Relaxed surfaces of Hf3Y2N6 (C2/m)

Miller indices refer to the conventional cell with roughly a = 5.8 Å, b = 9.9 Å, c = 5.7 Å, beta = 109.7°. A slab's termination, or an adsorbate's site, needn't be the most stable one. Unless it was free, the lattice is the bulk crystal's, which may come from another functional.

A (131) slab (15 Hf, 30 N and 10 Y atoms), relaxed in r2SCAN:
55
Lattice="7.2367 0 0 2.7752 8.9904 0 0 0 24.7502" pbc="T T F"
Y 6.003 0.38 7.593
N 6.838 2.76 7.624
Y 3.341 6.439 7.619
N 3.892 1.535 7.775
N 2.341 4.141 7.839
Hf 7.542 4.97 7.888
N 5.401 5.399 7.949
N 8.338 6.992 7.856
N 3.709 8.923 7.917
Hf 1.708 1.952 7.966
Hf 4.859 3.371 8.024
N 7.531 5.139 9.948
N 3.268 6.502 9.877
Y 4.024 1.063 10.002
N 1.821 1.797 10.044
Hf 8.22 7.158 9.976
Hf 3.809 8.643 10.009
N 6.153 0.126 10.11
N 4.642 3.51 10.121
Y 2.464 4.197 10.13
Hf 5.316 5.723 10.102
N 6.011 7.768 10.183
N 4.014 1.188 12.277
Hf 4.711 3.325 12.339
Y 7.606 4.825 12.311
N 5.417 5.431 12.323
N 3.81 8.859 12.277
Hf 6.096 0.344 12.411
Hf 1.785 1.835 12.375
N 8.165 7.229 12.427
Y 5.976 7.835 12.439
N 6.793 2.482 12.473
N 2.535 3.801 12.473
N 6.164 0.16 14.63
N 4.654 3.543 14.641
N 7.571 4.892 14.567
Hf 8.266 6.937 14.649
Y 3.881 8.463 14.62
N 1.749 1.872 14.706
Y 6.782 2.606 14.748
Hf 2.537 4.017 14.741
Hf 5.362 5.502 14.774
N 6.051 7.521 14.802
N 3.077 6.158 14.873
Hf 5.948 0.299 16.726
Hf 1.862 1.718 16.784
N 2.636 3.737 16.833
N 8.181 7.261 16.801
N 5.244 5.668 16.894
Hf 6.04 7.69 16.862
N 4.004 8.519 16.912
N 6.915 2.134 16.976
N 3.969 0.91 17.126
Y 3.004 6.221 17.132
Y 4.804 3.289 17.157

A (110) slab (9 Hf, 18 N and 6 Y atoms), relaxed in r2SCAN:
33
Lattice="5.6146 0 0 1.013 5.5852 0 0 0 28.7241" pbc="T T F"
N 3.706 1.665 7.851
Y 5.522 5.207 7.927
N 0.971 3.208 8.691
Hf 1.988 1.362 8.94
N 3.789 4.77 9.259
Hf 4.735 2.523 9.391
N 5.656 0.497 9.68
Hf 1.911 4.145 10.377
N 2.969 2.123 10.563
Y 4.746 5.518 11.241
N 5.802 3.595 11.582
N 2.861 4.707 12.417
Y 3.83 2.668 12.711
N 4.594 0.534 13.392
Hf 1.005 4.132 13.547
N 1.853 2.103 14.113
Hf 2.807 0 14.362
N 4.774 3.482 14.611
Hf 5.623 1.454 15.177
N 2.034 5.052 15.332
Y 2.798 2.917 16.013
N 3.767 0.878 16.307
N 0.825 1.99 17.142
Y 1.881 0.067 17.483
N 3.659 3.463 18.161
Hf 4.716 1.44 18.347
N 0.972 5.089 19.044
Hf 1.892 3.062 19.333
N 2.838 0.815 19.465
Hf 4.639 4.223 19.784
N 5.656 2.378 20.033
Y 1.105 0.379 20.797
N 2.922 3.92 20.873
